Relaxed structures from a DFT study of CH3C(O)CHC(CH2)O adsorbed on Al/Co-terminated CoAl(110)

They can include metastable forms and reference structures, such as a clean host or a free molecule. Learned potentials proposed many of the starting structures, and made any amorphous part.

A slab (Al32C5Co32H6O2), relaxed in rev-vdW-DF2 with the first 32 atoms held:
77
Lattice="9.8332 0 0 -3.2777 9.2708 0 0 0 22.5" pbc="T T F"
Al 0 0 6
Co 2.458 0 6
Al 4.917 0 6
Co 7.375 0 6
Co -0.819 2.318 6
Al 1.639 2.318 6
Co 4.097 2.318 6
Al 6.555 2.318 6
Al -1.639 4.635 6
Co 0.819 4.635 6
Al 3.278 4.635 6
Co 5.736 4.635 6
Co -2.458 6.953 6
Al 0 6.953 6
Co 2.458 6.953 6
Al 4.917 6.953 6
Co 0.819 1.159 8.007
Al 3.278 1.159 8.007
Co 5.736 1.159 8.007
Al 8.194 1.159 8.007
Al 0 3.477 8.007
Co 2.458 3.477 8.007
Al 4.917 3.477 8.007
Co 7.375 3.477 8.007
Co -0.819 5.794 8.007
Al 1.639 5.794 8.007
Co 4.097 5.794 8.007
Al 6.555 5.794 8.007
Al -1.639 8.112 8.007
Co 0.819 8.112 8.007
Al 3.278 8.112 8.007
Co 5.736 8.112 8.007
Al 4.927 0.017 10.049
Co 7.359 0.007 9.983
Co -0.81 2.306 9.965
Al 1.654 2.305 9.984
Co 4.118 2.319 10.006
Al 6.557 2.315 10.039
Al 3.268 4.639 9.989
Al 8.183 4.625 10.038
Co 0.793 4.651 10.01
Al -0.004 6.956 10.034
Co 2.44 6.969 9.988
Al 4.912 6.958 9.979
Al -3.258 9.254 9.991
Co -0.796 9.266 9.995
Co 5.748 4.637 10.086
Co 7.385 6.915 10.056
Co 0.885 1.133 11.918
Co 2.46 3.454 11.892
Co 3.998 5.887 11.866
Co 5.725 8.074 11.884
Al 8.305 1.064 12.034
Co 7.569 3.332 11.991
Co -0.8 5.691 12.048
Co 0.826 8.124 11.961
Al 3.323 1.168 12.141
Co 5.829 1.26 12.106
Al 0.103 3.392 12.057
Al 4.821 3.546 12.127
Al 1.627 5.776 12.112
Al -1.646 8.121 12.093
Al 3.268 8.169 12.142
Al 6.412 5.79 12.329
O 5.728 4.38 13.625
O -2.009 6.141 13.571
C 6.706 3.392 13.81
C 6.181 2.029 14.018
C 8.078 3.761 13.981
C -1.203 5.125 14.001
H 6.906 1.369 14.515
H 8.706 3.026 14.497
H 5.237 2.03 14.582
H 0.185 6.49 14.915
C -0.242 5.495 15.098
H 0.575 4.763 15.17
H -0.779 5.507 16.064

A slab (Al32C5Co32H6O2), relaxed in rev-vdW-DF2 with the first 32 atoms held:
77
Lattice="9.8332 0 0 -3.2777 9.2708 0 0 0 22.5" pbc="T T F"
Al 0 0 6
Co 2.458 0 6
Al 4.917 0 6
Co 7.375 0 6
Co -0.819 2.318 6
Al 1.639 2.318 6
Co 4.097 2.318 6
Al 6.555 2.318 6
Al -1.639 4.635 6
Co 0.819 4.635 6
Al 3.278 4.635 6
Co 5.736 4.635 6
Co -2.458 6.953 6
Al 0 6.953 6
Co 2.458 6.953 6
Al 4.917 6.953 6
Co 0.819 1.159 8.007
Al 3.278 1.159 8.007
Co 5.736 1.159 8.007
Al 8.194 1.159 8.007
Al 0 3.477 8.007
Co 2.458 3.477 8.007
Al 4.917 3.477 8.007
Co 7.375 3.477 8.007
Co -0.819 5.794 8.007
Al 1.639 5.794 8.007
Co 4.097 5.794 8.007
Al 6.555 5.794 8.007
Al -1.639 8.112 8.007
Co 0.819 8.112 8.007
Al 3.278 8.112 8.007
Co 5.736 8.112 8.007
Al -0.001 0.001 10.012
Co -0.805 2.327 10.016
Al 1.641 2.34 10.04
Co 4.082 2.325 9.992
Al 6.548 2.315 9.993
Al 3.272 4.637 10.027
Co 5.714 4.641 9.986
Al 8.181 4.635 9.993
Co 2.475 6.948 9.995
Co -2.455 6.975 10.017
Al 0.015 6.95 9.992
Al 4.928 6.96 10.047
Co -0.843 9.267 10.013
Al 1.647 9.263 9.989
Co 4.113 9.255 10.008
Co 0.826 4.606 10.051
Co 5.706 1.15 11.914
Co 7.315 3.497 11.901
Co -0.845 5.803 11.876
Co 0.845 8.12 11.911
Al 3.284 1.106 12.017
Co 0.745 1.209 11.975
Co 4.087 5.784 11.954
Co 5.758 8.219 12.009
Al 8.118 1.239 12.068
Al 4.912 3.446 12.105
Co 2.499 3.49 12.104
Al 1.607 5.825 12.08
Al 6.544 5.791 12.091
Al 3.293 8.121 12.136
Al -1.547 8.04 12.204
Al -0.141 3.55 12.341
O -2.733 8.458 13.615
C 1.595 1.363 13.831
C 0.383 0.556 13.884
C 1.6 2.834 14.016
O 0.423 3.481 14.089
H 2.523 0.854 14.161
C 2.82 3.543 14.2
H 3.689 2.977 14.55
H 2.738 4.544 14.627
H 8.225 0.25 14.691
C 9.151 0.798 14.926
H 8.933 1.865 15.047
H 9.531 0.405 15.886

A slab (Al32C5Co32H6O2), relaxed in rev-vdW-DF2 with the first 32 atoms held:
77
Lattice="9.8332 0 0 -3.2777 9.2708 0 0 0 22.5" pbc="T T F"
Al 0 0 6
Co 2.458 0 6
Al 4.917 0 6
Co 7.375 0 6
Co -0.819 2.318 6
Al 1.639 2.318 6
Co 4.097 2.318 6
Al 6.555 2.318 6
Al -1.639 4.635 6
Co 0.819 4.635 6
Al 3.278 4.635 6
Co 5.736 4.635 6
Co -2.458 6.953 6
Al 0 6.953 6
Co 2.458 6.953 6
Al 4.917 6.953 6
Co 0.819 1.159 8.007
Al 3.278 1.159 8.007
Co 5.736 1.159 8.007
Al 8.194 1.159 8.007
Al 0 3.477 8.007
Co 2.458 3.477 8.007
Al 4.917 3.477 8.007
Co 7.375 3.477 8.007
Co -0.819 5.794 8.007
Al 1.639 5.794 8.007
Co 4.097 5.794 8.007
Al 6.555 5.794 8.007
Al -1.639 8.112 8.007
Co 0.819 8.112 8.007
Al 3.278 8.112 8.007
Co 5.736 8.112 8.007
Al 0.006 0.007 10.009
Co 2.455 0.004 9.986
Al 4.905 0.008 10.001
Co -0.814 2.308 9.985
Al 1.636 2.311 9.992
Co 4.093 2.333 10.01
Al 6.556 2.317 9.989
Al -1.634 4.631 9.998
Co 0.82 4.625 9.981
Al 3.277 4.635 10.034
Al 0.004 6.948 9.984
Co 2.492 6.949 10.043
Co 7.361 6.969 10.006
Co 4.1 9.251 10.031
Co 5.712 4.643 10.059
Al 4.922 6.96 10.068
Co 0.85 1.174 11.927
Co 5.742 1.181 11.906
Co 2.388 3.439 11.906
Co 7.392 3.448 11.9
Co -0.79 5.792 11.909
Co 0.787 8.091 11.899
Al 3.299 1.143 12.134
Al 8.192 1.148 12.082
Al -0.029 3.47 12.138
Al 1.585 5.777 12.078
Co 4.076 5.791 12.051
Al 6.679 5.784 12.1
Al -1.581 8.103 12.087
Co 5.86 8.128 12.069
Al 4.949 3.423 12.18
Al 3.144 8.185 12.154
O 4.602 4.569 13.64
O 3.812 7.186 13.579
C 5.146 7.424 13.885
C 5.549 8.804 13.987
H 8.019 0.223 14.282
C 5.505 5.024 14.54
H 6.477 9.007 14.529
C 5.85 6.348 14.585
H 6.631 3.226 14.771
H 6.657 6.642 15.259
C 6.122 3.976 15.403
H 5.337 3.447 15.967
H 6.843 4.409 16.108

A slab (Al32C5Co32H6O2), relaxed in rev-vdW-DF2 with the first 32 atoms held:
77
Lattice="9.8332 0 0 -3.2777 9.2708 0 0 0 22.5" pbc="T T F"
Al 0 0 6
Co 2.458 0 6
Al 4.917 0 6
Co 7.375 0 6
Co -0.819 2.318 6
Al 1.639 2.318 6
Co 4.097 2.318 6
Al 6.555 2.318 6
Al -1.639 4.635 6
Co 0.819 4.635 6
Al 3.278 4.635 6
Co 5.736 4.635 6
Co -2.458 6.953 6
Al 0 6.953 6
Co 2.458 6.953 6
Al 4.917 6.953 6
Co 0.819 1.159 8.007
Al 3.278 1.159 8.007
Co 5.736 1.159 8.007
Al 8.194 1.159 8.007
Al 0 3.477 8.007
Co 2.458 3.477 8.007
Al 4.917 3.477 8.007
Co 7.375 3.477 8.007
Co -0.819 5.794 8.007
Al 1.639 5.794 8.007
Co 4.097 5.794 8.007
Al 6.555 5.794 8.007
Al -1.639 8.112 8.007
Co 0.819 8.112 8.007
Al 3.278 8.112 8.007
Co 5.736 8.112 8.007
Co 7.361 0.016 10.006
Al 1.628 2.326 10.001
Co 4.1 2.298 10.031
Al 6.561 2.324 10.009
Co 9.011 2.322 9.986
Al 3.278 4.635 9.989
Co 5.742 4.625 9.985
Al 8.191 4.629 9.992
Co 0.815 4.65 10.01
Al 4.921 6.948 9.998
Co 7.375 6.943 9.981
Al -0.001 6.952 10.034
Al -3.274 9.266 9.984
Co -0.786 9.267 10.043
Al 4.922 0.008 10.068
Co 2.434 6.961 10.059
Co 0.787 1.138 11.899
Co 2.465 3.499 11.906
Co 7.406 3.492 11.927
Co -0.89 5.757 11.906
Co 4.114 5.766 11.9
Co 5.765 8.11 11.909
Co 5.86 1.174 12.07
Al 8.252 1.151 12.087
Al 0.021 3.461 12.134
Al 4.915 3.465 12.082
Al 6.526 5.788 12.139
Al -1.693 8.095 12.078
Co 0.798 8.109 12.051
Al 3.401 8.102 12.1
Al 3.144 1.232 12.154
Al 1.672 5.741 12.18
O 3.812 0.233 13.579
O 1.322 6.886 13.639
C 5.145 0.47 13.886
C 5.548 1.849 13.988
H 4.741 2.539 14.282
H 6.476 2.052 14.53
C 2.223 7.341 14.542
C 2.57 8.664 14.588
H 3.367 5.554 14.773
H 3.375 8.958 15.263
C 2.838 6.291 15.405
H 2.049 5.746 15.948
H 3.541 6.725 16.126

A slab (Al32C5Co32H6O2), relaxed in rev-vdW-DF2 with the first 32 atoms held:
77
Lattice="9.8332 0 0 -3.2777 9.2708 0 0 0 22.5" pbc="T T F"
Al 0 0 6
Co 2.458 0 6
Al 4.917 0 6
Co 7.375 0 6
Co -0.819 2.318 6
Al 1.639 2.318 6
Co 4.097 2.318 6
Al 6.555 2.318 6
Al -1.639 4.635 6
Co 0.819 4.635 6
Al 3.278 4.635 6
Co 5.736 4.635 6
Co -2.458 6.953 6
Al 0 6.953 6
Co 2.458 6.953 6
Al 4.917 6.953 6
Co 0.819 1.159 8.007
Al 3.278 1.159 8.007
Co 5.736 1.159 8.007
Al 8.194 1.159 8.007
Al 0 3.477 8.007
Co 2.458 3.477 8.007
Al 4.917 3.477 8.007
Co 7.375 3.477 8.007
Co -0.819 5.794 8.007
Al 1.639 5.794 8.007
Co 4.097 5.794 8.007
Al 6.555 5.794 8.007
Al -1.639 8.112 8.007
Co 0.819 8.112 8.007
Al 3.278 8.112 8.007
Co 5.736 8.112 8.007
Al 4.925 0.022 10.036
Co 7.36 0.012 9.986
Co -0.807 2.298 9.978
Al 1.659 2.306 9.989
Co 4.123 2.324 10.021
Al 6.562 2.328 10.028
Al 3.266 4.64 9.985
Al 8.176 4.607 10.044
Co 0.793 4.652 10.01
Al -0.003 6.961 10.024
Co 2.437 6.973 9.981
Al 4.91 6.957 9.972
Al -3.256 9.249 9.986
Co -0.801 9.264 9.995
Co 5.742 4.635 10.089
Co -2.442 6.909 10.059
Co 0.875 1.12 11.918
Co 2.472 3.47 11.901
Co 4.006 5.875 11.86
Co 0.823 8.124 11.945
Co 5.703 8.092 11.87
Co -0.787 5.719 12.027
Al 8.303 1.048 12.052
Al 3.294 1.174 12.128
Co 5.782 1.264 12.053
Co 7.601 3.303 12.065
Al 0.131 3.384 12.051
Al 1.638 5.777 12.11
Al -1.662 8.118 12.114
Al 3.269 8.15 12.113
Al 4.821 3.589 12.186
Al 6.386 5.81 12.286
O -2.041 6.36 13.479
C 6.825 2.099 13.706
O 5.816 4.354 13.723
C 6.93 3.551 13.848
H 5.784 1.668 13.887
C 8.266 4.062 13.997
C -1.127 5.452 13.989
H 7.559 1.537 14.311
H -0.856 3.385 14.49
H 0.132 6.978 14.826
C -0.235 5.973 15.077
H 0.63 5.309 15.222
H -0.795 6.024 16.029
